Relaxed surfaces of La2Mn2Si2C (C2/m)

Miller indices refer to the conventional cell with roughly a = 11.1 Å, b = 4.1 Å, c = 7.2 Å, beta = 128.4°. A slab's termination, or an adsorbate's site, needn't be the most stable one. Unless it was free, the lattice is the bulk crystal's, which may come from another functional.

A (001) slab (4 C, 8 La, 8 Mn and 8 Si atoms), relaxed in r2SCAN:
28
Lattice="4.0896 0 0 0 11.2566 0 0 0 24.9163" pbc="T T F"
La 0 4.901 7.864
La 2.045 10.529 7.864
Si 2.045 2.383 8.009
Si 0 8.012 8.009
Mn 0 1.765 9.152
Mn 2.045 7.393 9.153
C 2.045 5.503 9.442
C 0 11.131 9.442
Mn 2.045 3.682 10.097
Mn 0 9.31 10.097
La 2.045 0.532 11.254
Si 0 2.962 11.336
La 0 6.161 11.254
Si 2.045 8.591 11.336
Si 0 1.379 13.581
Si 2.045 7.008 13.581
La 2.045 3.809 13.663
La 0 9.438 13.663
Mn 2.045 0.66 14.819
Mn 0 6.288 14.819
C 0 4.467 15.474
C 2.045 10.095 15.474
Mn 0 2.577 15.764
Mn 2.045 8.205 15.764
Si 2.045 1.958 16.908
Si 0 7.587 16.908
La 2.045 5.069 17.053
La 0 10.698 17.053

A (001) slab with H added as an adsorbate (8 C, 1 H, 16 La, 16 Mn and 16 Si atoms, net moment 0.2 μB), relaxed in r2SCAN with the first 28 atoms held:
57
Lattice="8.1791 0 0 0 11.2566 0 0 0 24.9163" pbc="T T F"
La 0 4.901 6.614
La 4.09 4.901 6.614
La 2.045 10.529 6.614
La 6.134 10.529 6.614
Si 2.045 2.383 6.759
Si 6.134 2.383 6.759
Si 0 8.012 6.759
Si 4.09 8.012 6.759
Mn 0 1.765 7.902
Mn 4.09 1.765 7.902
Mn 2.045 7.393 7.903
Mn 6.134 7.393 7.903
C 2.045 5.503 8.192
C 6.134 5.503 8.192
C 0 11.131 8.192
C 4.09 11.131 8.192
Mn 2.045 3.682 8.847
Mn 6.134 3.682 8.847
Mn 0 9.31 8.847
Mn 4.09 9.31 8.847
La 2.045 0.532 10.004
La 6.134 0.532 10.004
La 0 6.161 10.004
La 4.09 6.161 10.004
Si 0 2.962 10.086
Si 4.09 2.962 10.086
Si 2.045 8.591 10.086
Si 6.134 8.591 10.086
Si 0 1.365 12.332
Si 4.09 1.375 12.343
Si 2.048 6.997 12.345
Si 6.131 6.997 12.345
La 2.032 3.804 12.402
La 6.147 3.804 12.402
La 4.09 9.42 12.427
La 0 9.455 12.384
Mn 2.047 0.644 13.558
Mn 6.132 0.644 13.558
Mn 0 6.304 13.573
Mn 4.09 6.251 13.567
C 4.09 4.431 14.171
C 0 4.494 14.213
C 2.03 10.077 14.208
C 6.149 10.077 14.208
Mn 0 2.581 14.512
Mn 4.09 2.596 14.49
Mn 2.03 8.188 14.53
Mn 6.149 8.188 14.53
Si 2.075 1.966 15.639
Si 6.104 1.966 15.639
Si 4.09 7.56 15.642
Si 0 7.553 15.691
La 2.02 5.075 15.819
La 6.159 5.075 15.819
La 0 10.692 15.761
La 4.09 10.696 15.783
H 0 6.335 16.819

A (001) slab with H added as an adsorbate (8 C, 1 H, 16 La, 16 Mn and 16 Si atoms, net moment 0.5 μB), relaxed in r2SCAN with the first 28 atoms held:
57
Lattice="8.1791 0 0 0 11.2566 0 0 0 24.9163" pbc="T T F"
La 0 4.901 6.614
La 4.09 4.901 6.614
La 2.045 10.529 6.614
La 6.134 10.529 6.614
Si 2.045 2.383 6.759
Si 6.134 2.383 6.759
Si 0 8.012 6.759
Si 4.09 8.012 6.759
Mn 0 1.765 7.902
Mn 4.09 1.765 7.902
Mn 2.045 7.393 7.903
Mn 6.134 7.393 7.903
C 2.045 5.503 8.192
C 6.134 5.503 8.192
C 0 11.131 8.192
C 4.09 11.131 8.192
Mn 2.045 3.682 8.847
Mn 6.134 3.682 8.847
Mn 0 9.31 8.847
Mn 4.09 9.31 8.847
La 2.045 0.532 10.004
La 6.134 0.532 10.004
La 0 6.161 10.004
La 4.09 6.161 10.004
Si 0 2.962 10.086
Si 4.09 2.962 10.086
Si 2.045 8.591 10.086
Si 6.134 8.591 10.086
Si 0 1.37 12.312
Si 4.09 1.39 12.348
Si 2.059 6.997 12.348
Si 6.121 6.997 12.348
La 2.033 3.815 12.414
La 6.146 3.815 12.414
La 0 9.431 12.409
La 4.09 9.431 12.4
Mn 2.044 0.65 13.546
Mn 6.135 0.65 13.546
Mn 4.09 6.246 13.595
Mn 0 6.284 13.569
C 4.09 4.43 14.179
C 0 4.463 14.176
C 2.056 10.093 14.205
C 6.123 10.093 14.205
Mn 0 2.567 14.487
Mn 4.09 2.62 14.491
Mn 2.06 8.219 14.505
Mn 6.119 8.219 14.505
Si 2.078 1.964 15.619
Si 6.101 1.964 15.619
Si 4.09 7.583 15.642
Si 0 7.69 15.57
La 0 10.729 15.783
La 4.09 10.704 15.788
La 1.919 5.073 15.92
La 6.261 5.073 15.92
H 0 5.051 17.235

A (001) slab with N added as an adsorbate (8 C, 16 La, 16 Mn, 1 N and 16 Si atoms, net moment 1.6 μB), relaxed in r2SCAN with the first 28 atoms held:
57
Lattice="8.1791 0 0 0 11.2566 0 0 0 24.9163" pbc="T T F"
La 0 4.901 6.614
La 4.09 4.901 6.614
La 2.045 10.529 6.614
La 6.134 10.529 6.614
Si 2.045 2.383 6.759
Si 6.134 2.383 6.759
Si 0 8.012 6.759
Si 4.09 8.012 6.759
Mn 0 1.765 7.902
Mn 4.09 1.765 7.902
Mn 2.045 7.393 7.903
Mn 6.134 7.393 7.903
C 2.045 5.503 8.192
C 6.134 5.503 8.192
C 0 11.131 8.192
C 4.09 11.131 8.192
Mn 2.045 3.682 8.847
Mn 6.134 3.682 8.847
Mn 0 9.31 8.847
Mn 4.09 9.31 8.847
La 2.045 0.532 10.004
La 6.134 0.532 10.004
La 0 6.161 10.004
La 4.09 6.161 10.004
Si 0 2.962 10.086
Si 4.09 2.962 10.086
Si 2.045 8.591 10.086
Si 6.134 8.591 10.086
Si 2.044 6.995 12.323
Si 6.134 6.977 12.321
Si 4.097 1.321 12.43
Si 8.171 1.321 12.431
La 2.044 3.787 12.394
La 6.134 3.776 12.419
La 0.003 9.433 12.386
La 4.086 9.433 12.385
Mn 0.007 6.293 13.539
Mn 4.082 6.293 13.539
Mn 2.045 0.611 13.636
Mn 6.134 0.615 13.807
C 6.134 9.961 13.994
C 2.045 10.038 14.125
C 0.023 4.478 14.169
C 4.066 4.478 14.169
Mn 2.044 8.21 14.45
Mn 6.134 8.183 14.441
Mn 0.038 2.612 14.549
Mn 4.051 2.611 14.548
Si 0.026 7.592 15.612
Si 4.063 7.592 15.612
Si 2.045 1.906 15.738
La 6.134 5.172 15.748
Si 6.134 2.228 15.803
La 2.045 5.079 15.779
La 0.011 10.673 15.923
La 4.077 10.673 15.923
N 6.133 0.496 15.963

A (001) slab (8 C, 16 La, 16 Mn and 16 Si atoms), relaxed in r2SCAN with the first 28 atoms held:
56
Lattice="8.1791 0 0 0 11.2566 0 0 0 24.9163" pbc="T T F"
La 0 4.901 6.614
La 4.09 4.901 6.614
La 2.045 10.529 6.614
La 6.134 10.529 6.614
Si 2.045 2.383 6.759
Si 6.134 2.383 6.759
Si 0 8.012 6.759
Si 4.09 8.012 6.759
Mn 0 1.765 7.902
Mn 4.09 1.765 7.902
Mn 2.045 7.393 7.903
Mn 6.134 7.393 7.903
C 2.045 5.503 8.192
C 6.134 5.503 8.192
C 0 11.131 8.192
C 4.09 11.131 8.192
Mn 2.045 3.682 8.847
Mn 6.134 3.682 8.847
Mn 0 9.31 8.847
Mn 4.09 9.31 8.847
La 2.045 0.532 10.004
La 6.134 0.532 10.004
La 0 6.161 10.004
La 4.09 6.161 10.004
Si 0 2.962 10.086
Si 4.09 2.962 10.086
Si 2.045 8.591 10.086
Si 6.134 8.591 10.086
Si 4.09 1.38 12.329
Si 8.178 1.38 12.329
Si 2.044 7.009 12.331
Si 6.134 7.008 12.335
La 2.044 3.81 12.414
La 6.134 3.81 12.413
La 0 9.437 12.411
La 4.089 9.437 12.411
Mn 2.045 0.658 13.565
Mn 6.134 0.657 13.564
Mn 0.001 6.288 13.57
Mn 4.088 6.288 13.57
C 0 4.465 14.225
C 4.089 4.466 14.225
C 2.045 10.095 14.223
C 6.134 10.091 14.218
Mn 0 2.574 14.514
Mn 4.089 2.574 14.514
Mn 2.045 8.202 14.515
Mn 6.134 8.203 14.514
Si 6.134 1.949 15.655
Si 2.044 1.953 15.657
Si 4.092 7.583 15.662
Si 8.177 7.583 15.662
La 2.044 5.062 15.803
La 6.134 5.063 15.801
La 0 10.691 15.801
La 4.089 10.691 15.8
